Relaxed structures: Pnna GeAsSe(001) on Ia-3 Tm2O3(110)

3 cells of GeAsSe(001) on 2 of Tm2O3(110), with [010] along [001]; the film is strained by +1.7% and −4.0% in the plane and +1.9% along its normal. The learned potential PET-MAD placed the film on the substrate, for up to three pairs of terminations. DFT then relaxed up to 6 Å on each side of the interface, with the rest of the substrate held and the rest of the film rigid, and the same atoms of each slab alone.

The interface (48 As, 48 Ge, 120 O, 48 Se and 80 Tm atoms), relaxed in r2SCAN+rVV10:
344
Lattice="5.9827 8.4608 0 -11.9654 8.4608 0 0 0 56" pbc="T T F"
O 0.817 4.177 7.302
O -2.175 12.638 7.302
O -8.184 10.794 7.355
O 0.79 10.794 7.355
O -2.429 5.836 7.502
O -6.585 6.799 7.524
O 2.389 6.799 7.524
Tm -7.698 8.677 7.466
Tm 1.276 8.677 7.466
O -5.421 14.296 7.502
Tm 1.495 2.155 7.651
Tm -4.451 6.399 7.71
Tm 4.523 6.399 7.71
Tm -1.497 10.616 7.651
O -0.697 1.856 7.868
Tm -1.257 4.062 7.861
O -9.724 8.464 7.922
O -0.75 8.464 7.922
O -3.688 10.317 7.868
Tm -4.248 12.523 7.861
Tm -7.299 5.228 9.037
Tm 1.675 5.228 9.037
O -5.02 5.115 9.319
O -3.829 7.646 9.314
O 5.145 7.646 9.314
O -8.012 13.576 9.319
Tm -1.66 7.125 9.384
O -6.838 9.208 9.351
O 2.136 9.208 9.351
Tm -7.668 11.376 9.439
Tm 1.306 11.376 9.439
Tm -4.651 15.586 9.384
O 1.999 2.999 9.602
O -2.516 3.315 9.608
O -0.471 5.265 9.59
O -0.993 11.459 9.602
O -5.507 11.776 9.608
O -3.462 13.726 9.59
Tm -1.647 1.216 9.722
Tm -4.638 9.677 9.722
O -9.704 8.374 11.032
O -0.73 8.374 11.032
O -6.992 6.26 11.101
O 1.982 6.26 11.101
Tm -4.69 6.454 11.141
Tm 4.284 6.454 11.141
O -0.456 2.254 11.306
O -3.448 10.715 11.306
Tm -1.48 4.241 11.37
O -2.518 6.208 11.441
Tm -7.481 8.455 11.382
Tm 1.493 8.455 11.382
Tm -4.471 12.702 11.37
O -5.51 14.668 11.441
Tm -10.263 10.464 11.6
Tm -1.289 10.464 11.6
O -7.979 10.663 11.586
O 0.995 10.663 11.586
O -5.25 8.521 11.701
O 3.724 8.521 11.701
Tm -10.272 7.263 13.034
Tm -1.298 7.263 13.034
O -2.535 3.17 13.111
O -5.002 5.47 13.12
O -5.526 11.631 13.111
O -7.993 13.931 13.12
O -0.456 5.144 13.196
O -3.448 13.605 13.196
Tm -1.298 1.337 13.276
Tm -7.28 5.568 13.276
Tm 1.694 5.568 13.276
Tm -4.289 9.798 13.276
O 2.011 3.399 13.356
O -8.132 7.684 13.432
O 0.842 7.684 13.432
O -11.123 9.243 13.441
O -2.149 9.243 13.441
O -0.981 11.86 13.356
Tm -4.685 3.313 13.518
Tm -7.676 11.774 13.518
O -5.141 8.456 14.787
O 3.833 8.456 14.787
Tm -1.693 4.37 14.866
O -2.279 6.58 14.872
Tm -4.685 12.831 14.866
O -5.271 15.041 14.872
O -8.262 10.254 15.023
O 0.712 10.254 15.023
Tm 1.496 2.115 15.108
Tm -4.487 6.346 15.108
Tm 4.487 6.346 15.108
Tm -1.496 10.576 15.108
O -0.712 2.437 15.193
O -3.703 10.898 15.193
O -6.694 6.111 15.344
O 2.28 6.111 15.344
O -3.833 4.235 15.429
Tm -7.28 8.321 15.35
Tm 1.694 8.321 15.35
O -6.825 12.696 15.429
Tm -1.298 0.918 16.698
Tm -4.289 9.379 16.698
O 2.149 3.448 16.775
O -0.842 5.007 16.784
O -0.842 11.909 16.775
O -3.833 13.468 16.784
Tm -1.694 7.123 16.94
O -10.985 9.292 16.86
O -2.01 9.292 16.86
Tm -7.676 11.354 16.94
Tm 1.298 11.354 16.94
Tm -4.685 15.584 16.94
O -8.518 7.547 17.02
O 0.457 7.547 17.02
O -3.972 7.221 17.096
O 5.002 7.221 17.096
O -6.439 9.521 17.105
O 2.535 9.521 17.105
Tm -7.676 5.428 17.182
Tm 1.298 5.428 17.182
O -0.981 2.071 18.535
Tm 1.298 2.255 18.529
O -3.703 4.143 18.451
O -3.972 10.532 18.535
Tm -1.694 10.716 18.529
O -6.694 12.604 18.451
O -6.439 6.487 18.687
O 2.535 6.487 18.687
Tm -1.496 4.23 18.772
Tm -7.478 8.461 18.772
Tm 1.496 8.461 18.772
Tm -4.487 12.691 18.772
O -8.518 10.435 18.857
O 0.457 10.435 18.857
Tm -4.289 6.206 19.014
O -2.01 6.39 19.008
Tm -7.28 14.667 19.014
O -5.002 14.851 19.008
O 0.712 4.318 19.093
O -2.279 12.779 19.093
Tm -4.276 3.051 20.353
O -8.531 7.394 20.436
O 0.447 7.384 20.427
O -2.014 9.67 20.439
Tm -7.274 11.504 20.357
O -6.44 9.37 20.527
O 2.544 9.374 20.509
O -10.984 9.688 20.461
Tm -1.301 1.343 20.596
Tm -7.257 5.564 20.588
Tm 1.704 5.554 20.599
Tm -4.295 9.799 20.591
O -3.962 7.632 20.678
O 5.008 7.633 20.681
O -2.129 3.481 20.802
O -5.123 5.032 20.769
Tm -1.711 7.534 20.818
O -5.129 11.932 20.772
O -8.127 13.48 20.766
Tm -4.707 16.003 20.823
O -8.309 10.766 22.144
O 0.687 10.768 22.12
O -2.103 12.644 22.107
O 0.846 4.198 22.161
Tm -7.681 8.563 22.19
Tm 1.306 8.572 22.168
O -2.279 6.049 22.413
Tm -1.502 10.544 22.447
O -5.28 14.505 22.384
Tm 1.463 2.079 22.491
Tm -4.524 6.393 22.531
Tm 4.444 6.36 22.521
O -6.712 6.649 22.497
O 2.258 6.646 22.503
O -0.743 1.854 22.681
O -3.725 10.335 22.669
Tm -4.293 12.555 22.745
Tm -1.321 4.092 22.798
O -9.823 8.43 22.831
O -0.831 8.442 22.788
Tm -1.266 13.48 23.912
O -5.049 4.962 23.99
Tm 1.717 5.044 23.957
O -6.799 9.246 24.047
O 2.17 9.255 24.014
O -8.068 13.406 24
Tm -1.706 7.14 24.14
O 5.217 7.708 24.142
O -3.752 7.79 24.136
Tm -7.721 11.331 24.115
Tm 1.274 11.348 24.109
Tm -4.699 15.512 24.147
O -5.56 11.704 24.231
O -2.508 3.197 24.326
O -0.911 11.373 24.349
O -3.339 13.891 24.325
O 2.036 2.928 24.41
Tm 4.168 9.598 24.371
Tm -4.82 9.677 24.375
O -0.359 5.515 24.468
Se -6.65 14.196 26.724
Se -8.331 6.579 26.923
Se 1.412 8.539 26.899
Se -2.639 11.327 26.862
Se -0.176 0.954 26.953
Se -4.061 3.7 27.024
As -0.75 4.454 27.056
As 1.665 4.948 27.165
As -4.736 7.288 27.197
As -8.635 10.065 27.185
As -2.321 7.733 27.25
As -6.211 10.514 27.265
Ge -2.543 13.158 28.342
Ge -6.476 15.949 28.3
Ge 1.565 10.314 28.447
Ge -6.124 12.646 28.474
Ge -4.819 5.285 28.633
Ge 1.81 6.929 28.606
Ge -2.16 9.78 28.595
Ge -0.809 2.542 28.661
Ge -8.745 8.119 28.693
Ge -1.483 6.041 28.815
Ge -9.458 11.757 28.754
Ge -5.452 8.887 28.934
As 3.715 7.64 29.991
As -0.309 10.529 30.021
As -0.717 12.954 29.988
As -4.334 13.364 29.991
As -4.693 15.799 29.998
As 3.374 10.077 30.075
Se -7.8 12.636 30.164
Se 0.922 2.493 30.293
Se -3.149 5.32 30.322
Se 0.129 6.93 30.282
Se -3.78 9.743 30.335
Se -7.106 8.107 30.404
Se -1.106 3.838 32.987
Se 2.12 5.51 32.99
Se -5.094 6.658 32.987
Se -1.868 8.331 32.99
Se -9.083 9.478 32.987
Se -5.857 11.151 32.99
As 5.326 8.719 33.229
As 1.663 9.095 33.229
As 1.337 11.539 33.229
As -2.326 11.915 33.229
As -2.651 14.359 33.229
As -6.314 14.735 33.229
Ge 0.51 4.667 34.475
Ge -3.479 7.487 34.475
Ge -7.467 10.307 34.475
Ge -2.79 3.835 34.662
Ge 3.805 5.506 34.666
Ge -6.779 6.655 34.662
Ge -0.183 8.327 34.666
Ge -10.767 9.475 34.662
Ge -4.171 11.147 34.666
Ge 3.495 8.898 34.859
Ge -0.493 11.718 34.859
Ge -4.482 14.538 34.859
As 1.297 3.007 36.106
As -2.691 5.827 36.106
As -0.275 6.334 36.103
As -6.68 8.648 36.106
As -4.263 9.154 36.103
As -8.252 11.974 36.103
Se -2.246 2.244 36.342
Se -6.235 5.065 36.342
Se 3.266 7.094 36.349
Se -10.223 7.885 36.342
Se -0.723 9.915 36.349
Se -4.711 12.735 36.349
Se -0.254 0.849 39.023
Se -4.242 3.669 39.023
Se -8.231 6.489 39.023
Se 1.274 8.514 39.021
Se -2.715 11.335 39.021
Se -6.703 14.155 39.021
As -0.703 4.427 39.254
As 1.717 4.93 39.256
As -4.692 7.247 39.254
As -2.272 7.75 39.256
As -8.68 10.068 39.254
As -6.26 10.57 39.256
Ge 1.505 10.32 40.507
Ge -2.484 13.14 40.507
Ge -6.472 15.96 40.507
Ge -0.796 2.437 40.703
Ge -4.785 5.258 40.703
Ge 1.813 6.921 40.697
Ge -8.773 8.078 40.703
Ge -2.175 9.742 40.697
Ge -6.164 12.562 40.697
Ge -1.486 6.09 40.884
Ge -5.474 8.91 40.884
Ge -9.463 11.73 40.884
As 3.659 7.687 42.139
As 3.338 10.131 42.139
As -0.33 10.507 42.139
As -0.651 12.951 42.139
As -4.318 13.328 42.139
As -4.639 15.772 42.139
Se 0.892 2.435 42.373
Se -3.097 5.255 42.373
Se 0.127 6.925 42.37
Se -7.085 8.075 42.373
Se -3.862 9.745 42.37
Se -7.85 12.566 42.37
Se -1.121 3.844 45.071
Se 2.144 5.521 45.068
Se -5.11 6.664 45.071
Se -1.845 8.342 45.068
Se -9.098 9.484 45.071
Se -5.833 11.162 45.068
As 5.319 8.725 45.367
As 1.682 9.1 45.363
As 1.33 11.545 45.367
As -2.306 11.92 45.363
As -2.658 14.365 45.367
As -6.295 14.74 45.363
Ge 0.512 4.682 46.53
Ge -3.477 7.502 46.53
Ge -7.465 10.322 46.53
Ge -2.785 3.842 46.77
Ge 3.805 5.521 46.769
Ge -6.773 6.663 46.77
Ge -0.184 8.341 46.769
Ge -10.762 9.483 46.77
Ge -4.172 11.161 46.769
Ge 3.5 8.909 46.999
Ge -0.489 11.729 46.999
Ge -4.477 14.55 46.999
As 1.298 3.038 48.171
As -2.691 5.858 48.171
As -0.277 6.323 48.171
As -6.679 8.678 48.171
As -4.266 9.143 48.171
As -8.254 11.963 48.171
Se -2.276 2.262 48.47
Se -6.265 5.082 48.47
Se 3.292 7.096 48.474
Se -10.253 7.902 48.47
Se -0.696 9.916 48.474
Se -4.684 12.736 48.474

The strained slab of Pnna GeAsSe(001) alone (48 As, 48 Ge and 48 Se atoms), relaxed in r2SCAN+rVV10:
144
Lattice="5.9827 8.4608 0 -11.9654 8.4608 0 0 0 35.84" pbc="T T F"
Se -0.285 0.865 7.135
Se -4.274 3.685 7.135
Se -8.262 6.505 7.135
Se 1.289 8.493 7.136
Se -2.7 11.313 7.136
Se -6.688 14.133 7.136
As -0.706 4.449 7.43
As 1.708 4.908 7.43
As -4.694 7.269 7.43
As -2.281 7.728 7.43
As -8.683 10.089 7.43
As -6.269 10.548 7.43
Ge 1.499 10.32 8.598
Ge -2.49 13.14 8.598
Ge -6.478 15.96 8.598
Ge -0.816 2.44 8.831
Ge -4.805 5.26 8.831
Ge 1.819 6.917 8.832
Ge -8.793 8.081 8.831
Ge -2.169 9.737 8.832
Ge -6.158 12.557 8.832
Ge -1.493 6.088 9.071
Ge -5.481 8.909 9.071
Ge -9.47 11.729 9.071
As 3.675 7.691 10.241
As 3.311 10.126 10.241
As -0.313 10.511 10.241
As -0.678 12.946 10.241
As -4.302 13.332 10.241
As -4.666 15.767 10.241
Se 0.848 2.441 10.525
Se -3.14 5.261 10.525
Se 0.154 6.917 10.526
Se -7.129 8.081 10.525
Se -3.835 9.737 10.526
Se -7.823 12.557 10.526
Se -1.112 3.841 13.225
Se 2.114 5.514 13.229
Se -5.1 6.661 13.225
Se -1.874 8.334 13.229
Se -9.089 9.482 13.225
Se -5.863 11.155 13.229
As 5.32 8.722 13.467
As 1.657 9.098 13.467
As 1.331 11.542 13.467
As -2.332 11.918 13.467
As -2.657 14.363 13.467
As -6.32 14.739 13.467
Ge 0.504 4.67 14.714
Ge -3.485 7.491 14.714
Ge -7.473 10.311 14.714
Ge -2.796 3.838 14.9
Ge 3.8 5.51 14.904
Ge -6.785 6.658 14.9
Ge -0.189 8.33 14.904
Ge -10.773 9.479 14.9
Ge -4.177 11.15 14.904
Ge 3.489 8.901 15.097
Ge -0.499 11.721 15.097
Ge -4.488 14.542 15.097
As 1.291 3.011 16.344
As -2.697 5.831 16.344
As -0.281 6.337 16.341
As -6.686 8.651 16.344
As -4.269 9.157 16.341
As -8.258 11.978 16.341
Se -2.252 2.248 16.58
Se -6.241 5.068 16.58
Se 3.26 7.098 16.587
Se -10.229 7.888 16.58
Se -0.728 9.918 16.587
Se -4.717 12.738 16.587
Se -0.26 0.852 19.261
Se -4.248 3.672 19.261
Se -8.237 6.493 19.261
Se 1.268 8.518 19.259
Se -2.721 11.338 19.259
Se -6.709 14.158 19.259
As -0.709 4.431 19.492
As 1.711 4.933 19.494
As -4.698 7.251 19.492
As -2.278 7.753 19.494
As -8.686 10.071 19.492
As -6.266 10.574 19.494
Ge 1.499 10.323 20.745
Ge -2.49 13.143 20.745
Ge -6.478 15.964 20.745
Ge -0.802 2.441 20.942
Ge -4.791 5.261 20.942
Ge 1.807 6.925 20.935
Ge -8.779 8.081 20.942
Ge -2.181 9.745 20.935
Ge -6.17 12.565 20.935
Ge -1.492 6.093 21.122
Ge -5.48 8.914 21.122
Ge -9.469 11.734 21.122
As 3.653 7.69 22.377
As 3.332 10.134 22.377
As -0.335 10.511 22.377
As -0.657 12.955 22.377
As -4.324 13.331 22.377
As -4.645 15.775 22.377
Se 0.886 2.438 22.612
Se -3.103 5.259 22.612
Se 0.121 6.929 22.609
Se -7.091 8.079 22.612
Se -3.868 9.749 22.609
Se -7.856 12.569 22.609
Se -1.127 3.847 25.309
Se 2.138 5.525 25.306
Se -5.116 6.667 25.309
Se -1.851 8.345 25.306
Se -9.104 9.488 25.309
Se -5.839 11.165 25.306
As 5.313 8.728 25.605
As 1.676 9.103 25.601
As 1.324 11.548 25.605
As -2.312 11.923 25.601
As -2.664 14.368 25.605
As -6.301 14.744 25.601
Ge 0.506 4.685 26.768
Ge -3.483 7.505 26.768
Ge -7.471 10.326 26.768
Ge -2.791 3.846 27.008
Ge 3.799 5.524 27.008
Ge -6.779 6.666 27.008
Ge -0.189 8.344 27.008
Ge -10.767 9.486 27.008
Ge -4.178 11.165 27.008
Ge 3.494 8.912 27.237
Ge -0.495 11.733 27.237
Ge -4.483 14.553 27.237
As 1.292 3.041 28.409
As -2.697 5.862 28.409
As -0.283 6.326 28.409
As -6.685 8.682 28.409
As -4.272 9.147 28.409
As -8.26 11.967 28.409
Se -2.282 2.265 28.709
Se -6.271 5.085 28.709
Se 3.287 7.099 28.712
Se -10.259 7.906 28.709
Se -0.702 9.919 28.712
Se -4.69 12.74 28.712

The interface (48 As, 48 Ge, 120 O, 48 Se and 80 Tm atoms), relaxed in r2SCAN+rVV10:
344
Lattice="5.9827 8.4608 0 -11.9654 8.4608 0 0 0 56" pbc="T T F"
O -3.689 7.803 7.338
O 5.285 7.803 7.338
O -5.137 5.029 7.396
Tm 1.668 5.014 7.368
O -6.941 9.199 7.366
O 2.033 9.199 7.366
O -8.128 13.489 7.396
Tm -1.323 13.475 7.368
O -0.47 5.386 7.544
O -3.462 13.846 7.544
Tm -1.702 7.145 7.619
Tm -7.704 11.302 7.574
Tm 1.27 11.302 7.574
Tm -4.693 15.605 7.619
O 1.955 2.964 7.679
O -1.036 11.425 7.679
O -2.62 3.212 7.755
Tm -4.797 9.613 7.791
Tm 4.177 9.613 7.791
O -5.611 11.673 7.755
Tm -4.68 6.427 8.999
Tm 4.294 6.427 8.999
O -9.728 8.384 9.049
O -0.754 8.384 9.049
O -7.016 6.209 9.147
O 1.958 6.209 9.147
O -0.494 2.21 9.315
Tm -1.48 4.199 9.282
O -3.485 10.671 9.315
Tm -4.471 12.66 9.282
O -2.508 6.216 9.414
Tm -7.505 8.436 9.352
Tm 1.469 8.436 9.352
O -5.5 14.677 9.414
Tm -10.314 10.462 9.649
Tm -1.34 10.462 9.649
O -8.007 10.636 9.643
O 0.967 10.636 9.643
O -5.294 8.523 9.673
O 3.68 8.523 9.673
O -2.515 3.179 11.115
O -4.966 5.509 11.091
Tm -1.324 7.247 11.057
O -5.506 11.639 11.115
O -7.957 13.97 11.091
Tm -4.316 15.708 11.057
O -0.474 5.143 11.191
O -3.466 13.604 11.191
Tm -1.331 1.317 11.273
Tm -7.275 5.575 11.299
Tm 1.699 5.575 11.299
Tm -4.322 9.778 11.273
O 2.008 3.395 11.382
O -8.143 7.704 11.434
O 0.832 7.704 11.434
O -0.984 11.856 11.382
Tm -4.669 3.314 11.522
O -11.14 9.246 11.457
O -2.165 9.246 11.457
Tm -7.66 11.775 11.522
Tm -1.693 4.37 12.947
O -5.141 8.456 12.868
O 3.833 8.456 12.868
Tm -4.685 12.831 12.947
O -2.279 6.58 12.953
O -5.271 15.041 12.953
O -8.262 10.254 13.104
O 0.712 10.254 13.104
Tm 1.496 2.115 13.189
Tm -4.487 6.346 13.189
Tm 4.487 6.346 13.189
Tm -1.496 10.576 13.189
O -0.712 2.437 13.274
O -3.703 10.898 13.274
O -6.694 6.111 13.425
O 2.28 6.111 13.425
Tm -7.28 8.321 13.431
Tm 1.694 8.321 13.431
O -3.833 4.235 13.51
O -6.825 12.696 13.51
Tm -1.298 0.918 14.779
Tm -4.289 9.379 14.779
O 2.149 3.448 14.856
O -0.842 5.007 14.865
O -10.985 9.292 14.941
O -2.01 9.292 14.941
O -0.842 11.909 14.856
O -3.833 13.468 14.865
Tm -1.694 7.123 15.021
Tm -7.676 11.354 15.021
Tm 1.298 11.354 15.021
Tm -4.685 15.584 15.021
O -8.518 7.547 15.101
O 0.457 7.547 15.101
O -3.972 7.221 15.177
O 5.002 7.221 15.177
O -6.439 9.521 15.186
O 2.535 9.521 15.186
Tm -7.676 5.428 15.263
Tm 1.298 5.428 15.263
O -3.703 4.143 16.532
O -6.694 12.604 16.532
O -0.981 2.071 16.617
Tm 1.298 2.255 16.61
O -3.972 10.532 16.617
Tm -1.694 10.716 16.61
O -6.439 6.487 16.768
O 2.535 6.487 16.768
Tm -1.496 4.23 16.853
Tm -7.478 8.461 16.853
Tm 1.496 8.461 16.853
O -8.518 10.435 16.938
O 0.457 10.435 16.938
Tm -4.487 12.691 16.853
Tm -4.289 6.206 17.095
O -2.01 6.39 17.089
Tm -7.28 14.667 17.095
O -5.002 14.851 17.089
O 0.712 4.318 17.174
O -2.279 12.779 17.174
Tm -4.289 3.033 18.442
Tm -7.28 11.494 18.442
O -8.518 7.4 18.52
O 0.457 7.4 18.52
O -10.985 9.701 18.528
O -2.01 9.701 18.528
O -6.439 9.374 18.605
O 2.535 9.374 18.605
Tm -1.298 1.337 18.685
Tm -7.28 5.568 18.685
Tm 1.694 5.568 18.685
Tm -4.289 9.798 18.685
O -2.149 3.453 18.841
O -5.141 5.012 18.849
O -3.972 7.63 18.764
O 5.002 7.63 18.764
O -5.141 11.914 18.841
O -8.132 13.473 18.849
Tm -10.668 7.543 18.927
Tm -1.693 7.543 18.927
O 0.833 4.23 20.194
O -2.17 12.69 20.199
Tm -7.677 8.609 20.28
Tm 1.289 8.608 20.265
O -8.253 10.81 20.292
O 0.707 10.81 20.273
O -2.283 6.035 20.453
Tm -4.485 6.358 20.499
Tm 4.49 6.351 20.506
Tm -10.469 10.567 20.5
Tm -1.5 10.566 20.513
O -5.271 14.484 20.454
O -6.695 6.677 20.588
O 2.278 6.677 20.589
Tm -1.285 4.091 20.724
Tm -4.284 12.539 20.745
O -0.708 1.888 20.763
O -0.854 8.456 20.836
O -3.711 10.338 20.784
O -9.825 8.454 20.857
Tm -7.259 5.174 22.11
Tm 1.717 5.173 22.11
O -5.01 5.077 22.218
O -3.86 7.687 22.222
O 5.126 7.682 22.206
O -6.795 9.271 22.2
O 2.173 9.282 22.16
O -8.015 13.523 22.223
Tm -1.716 7.145 22.43
Tm -7.667 11.372 22.381
Tm 1.32 11.385 22.35
Tm -4.719 15.577 22.437
O 2.021 2.975 22.482
O -2.492 3.337 22.46
O -0.468 5.297 22.517
O -0.942 11.461 22.482
O -5.486 11.778 22.508
O -3.457 13.746 22.537
Tm -1.641 1.221 22.715
Tm -4.615 9.689 22.762
Tm -4.725 6.554 23.849
O -0.735 8.505 23.773
O -6.945 6.358 23.858
O 1.998 6.369 23.852
Tm 4.224 6.564 23.868
O -9.721 8.424 23.85
Tm -1.466 4.279 24.022
Tm 1.534 8.484 24.031
O -0.383 2.399 24.123
Tm -7.453 8.453 24.07
O -3.31 10.861 24.13
Tm -4.455 12.733 24.063
O -2.677 6.003 24.203
O -5.705 14.425 24.202
Tm -10.229 10.383 24.273
Tm -1.174 10.447 24.311
O 3.638 8.534 24.402
O -8.077 10.616 24.393
O 0.983 10.648 24.371
O -5.33 8.525 24.49
Se 2.962 10.462 26.746
Se -1.055 13.182 26.829
Se -4.893 15.909 26.82
Se 3.771 5.79 26.909
Se -0.345 8.816 26.917
Se -4.321 11.493 26.992
As 0.151 5.142 27.073
As -3.506 5.586 27.111
As -3.814 8.057 27.087
As 0.621 2.733 27.203
As -7.489 8.489 27.25
As -7.819 10.923 27.236
Ge 1.344 9.729 28.293
Ge -6.56 15.201 28.323
Ge -1.355 1.943 28.429
Ge -2.653 12.421 28.388
Ge -5.343 4.806 28.543
Ge 1.994 5.979 28.49
Ge -9.332 7.656 28.622
Ge -2.014 8.745 28.646
Ge -1.666 5.353 28.736
Ge -5.984 11.612 28.723
Ge -5.6 8.227 28.769
Ge -9.606 11.057 28.922
As 2.135 8.01 29.863
As 4.551 8.434 29.885
As -1.851 10.777 30.033
As 0.555 11.292 29.998
As -3.39 14.094 30.033
As -5.809 13.649 30.07
Se -1.838 3.503 30.168
Se -5.936 6.393 30.204
Se 2.447 4.499 30.296
Se -1.394 7.124 30.262
Se -9.931 9.204 30.333
Se -5.372 9.978 30.329
Se 0.095 2.193 32.957
Se -3.893 5.013 32.957
Se 0.597 5.792 32.961
Se -7.881 7.833 32.957
Se -3.391 8.612 32.961
Se -7.38 11.433 32.961
As 4.129 6.556 33.199
As 0.141 9.376 33.199
As 2.553 9.884 33.199
As -3.848 12.196 33.199
As -1.435 12.704 33.199
As -5.423 15.524 33.199
Ge 0.339 3.992 34.445
Ge -3.65 6.813 34.445
Ge -7.638 9.633 34.445
Ge -3.334 3.424 34.632
Ge -7.323 6.244 34.632
Ge 0.032 7.38 34.636
Ge -11.311 9.065 34.632
Ge -3.957 10.2 34.636
Ge -7.945 13.02 34.636
Ge 3.332 8.217 34.829
Ge -0.656 11.038 34.829
Ge -4.645 13.858 34.829
As 2.172 3.808 36.073
As -1.489 4.182 36.076
As -1.817 6.629 36.073
As -5.477 7.002 36.076
As -5.805 9.449 36.073
As -9.466 9.822 36.076
Se 1.709 7.4 36.319
Se 4.956 9.048 36.312
Se -2.28 10.22 36.319
Se 0.968 11.868 36.312
Se -6.268 13.041 36.319
Se -3.021 14.688 36.312
Se 3.711 5.995 38.991
Se -0.277 8.816 38.991
Se 2.976 10.461 38.993
Se -4.266 11.636 38.991
Se -1.012 13.281 38.993
Se -5.001 16.101 38.993
As 0.517 2.769 39.224
As 0.184 5.218 39.226
As -3.471 5.589 39.224
As -3.804 8.038 39.226
As -7.46 8.41 39.224
As -7.793 10.859 39.226
Ge 1.348 9.635 40.477
Ge -2.64 12.456 40.477
Ge -6.629 15.276 40.477
Ge -1.328 2.018 40.673
Ge -5.316 4.838 40.673
Ge 2.03 5.973 40.667
Ge -9.305 7.659 40.673
Ge -1.959 8.793 40.667
Ge -5.947 11.614 40.667
Ge -1.643 5.406 40.854
Ge -5.631 8.226 40.854
Ge -9.62 11.046 40.854
As 2.136 7.968 42.109
As 4.548 8.48 42.109
As -1.852 10.789 42.109
As 0.559 11.3 42.109
As -5.841 13.609 42.109
As -3.429 14.121 42.109
Se -1.893 3.609 42.343
Se 2.595 4.384 42.34
Se -5.881 6.429 42.343
Se -1.393 7.205 42.34
Se -9.87 9.249 42.343
Se -5.381 10.025 42.34
Se 0.106 2.18 45.041
Se -3.882 5.001 45.041
Se 0.6 5.818 45.038
Se -7.871 7.821 45.041
Se -3.389 8.638 45.038
Se -7.377 11.458 45.038
As 4.127 6.575 45.333
As 0.139 9.396 45.333
As 2.561 9.879 45.337
As -3.85 12.216 45.333
As -1.427 12.7 45.337
As -5.416 15.52 45.337
Ge 0.352 3.999 46.5
Ge -3.637 6.82 46.5
Ge -7.625 9.64 46.5
Ge -3.329 3.432 46.74
Ge -7.317 6.252 46.74
Ge 0.045 7.384 46.739
Ge -11.306 9.073 46.74
Ge -3.943 10.204 46.739
Ge -7.932 13.024 46.739
Ge 3.341 8.226 46.969
Ge -0.647 11.046 46.969
Ge -4.636 13.866 46.969
As 2.162 3.803 48.141
As -1.46 4.192 48.141
As -1.826 6.623 48.141
As -5.448 7.013 48.141
As -5.815 9.443 48.141
As -9.437 9.833 48.141
Se 1.701 7.426 48.444
Se 4.982 9.025 48.44
Se -2.288 10.246 48.444
Se 0.994 11.845 48.44
Se -6.276 13.066 48.444
Se -2.994 14.666 48.44
